Relaxed surfaces of ScMo3B8 (Fmmm)

Miller indices refer to the conventional cell with roughly a = 6.1 Å, b = 10.6 Å, c = 6.6 Å. A slab's termination, or an adsorbate's site, needn't be the most stable one. Unless it was free, the lattice is the bulk crystal's, which may come from another functional.

A (111) slab (24 B, 9 Mo and 3 Sc atoms), relaxed in r2SCAN with the first 12 atoms held:
36
Lattice="4.4962 0 0 -2.0744 5.7423 0 0 0 25.9132" pbc="T T F"
B 0.175 1.683 11.577
B -0.868 4.541 11.578
Mo 2.417 2.489 11.925
Mo 1.38 5.361 11.925
B 1.206 0.437 12.272
B 0.163 3.295 12.273
B 1.206 3.667 13.641
B 2.237 0.804 13.651
Mo -0.005 1.615 13.989
Sc -1.042 4.486 13.989
B 2.25 2.425 14.326
B 1.206 5.305 14.336
B 1.381 0.48 7.479
B 0.339 3.364 7.541
B 1.465 2.135 7.852
B 0.43 5.018 7.941
Mo 3.693 1.337 7.964
Mo 2.642 4.185 7.979
B 2.523 2.53 9.511
B 1.48 5.388 9.512
Sc 1.334 0.481 9.887
Mo 0.332 3.355 9.88
B 3.598 1.301 10.202
B 2.555 4.161 10.21
B 3.328 2.804 15.74
B 2.278 5.683 15.712
Mo 2.079 0.764 16.009
Mo 1.096 3.599 15.991
B -0.114 1.597 16.424
B -1.141 4.436 16.4
Mo 2.175 5.626 17.901
B 0.937 1.949 18.009
B -0.118 4.812 18.004
Sc 3.174 2.767 18.22
B 0.977 3.628 18.348
B 1.975 0.677 18.376

A (101) slab (40 B, 15 Mo and 5 Sc atoms), relaxed in r2SCAN with the first 18 atoms held:
60
Lattice="4.4962 0 0 0 10.5736 0 0 0 26.1069" pbc="T T F"
Sc 4.149 0 11.933
B 1.901 0.89 11.933
B 1.901 4.397 11.933
Mo 4.149 5.287 11.933
B 1.901 6.176 11.933
B 1.901 9.684 11.933
B 2.944 1.766 13.048
B 2.944 8.808 13.048
Mo 0.69 2.643 13.053
B 2.932 3.521 13.059
B 2.932 7.052 13.059
Mo 0.69 7.93 13.053
Mo 1.727 0 14.174
B 3.975 0.89 14.174
B 3.975 4.397 14.174
Sc 1.727 5.287 14.174
B 3.975 6.176 14.174
B 3.975 9.684 14.174
Sc 4.348 0 7.375
B 2.068 0.836 7.603
B 2.068 9.738 7.603
B 3.197 1.829 8.325
B 3.197 8.745 8.325
B 3.225 3.443 8.644
B 3.225 7.131 8.644
Mo 0.916 2.523 8.77
Mo 0.916 8.05 8.77
B 4.289 4.41 9.527
B 4.289 6.164 9.527
Sc 2.036 5.287 9.602
B 4.201 0.868 9.686
B 4.201 9.706 9.686
Mo 1.953 0 9.787
B 0.829 1.752 10.809
B 0.824 3.548 10.815
B 0.824 7.025 10.815
B 0.829 8.821 10.809
Mo 3.12 2.627 10.864
Mo 3.12 7.946 10.864
B 0.537 1.768 15.287
Mo 2.751 2.638 15.284
B 0.561 3.534 15.293
B 0.561 7.039 15.293
Mo 2.751 7.936 15.284
B 0.537 8.806 15.287
Sc 3.864 0 16.346
Mo 3.833 5.287 16.346
B 1.638 0.895 16.392
B 1.638 9.679 16.392
B 1.583 4.417 16.534
B 1.583 6.157 16.534
Mo 0.461 2.575 17.371
B 2.752 3.527 17.447
B 2.752 7.047 17.447
Mo 0.461 7.998 17.371
B 2.713 1.874 17.785
B 2.713 8.7 17.785
Mo 1.579 0 18.383
B 3.829 0.832 18.603
B 3.829 9.741 18.603
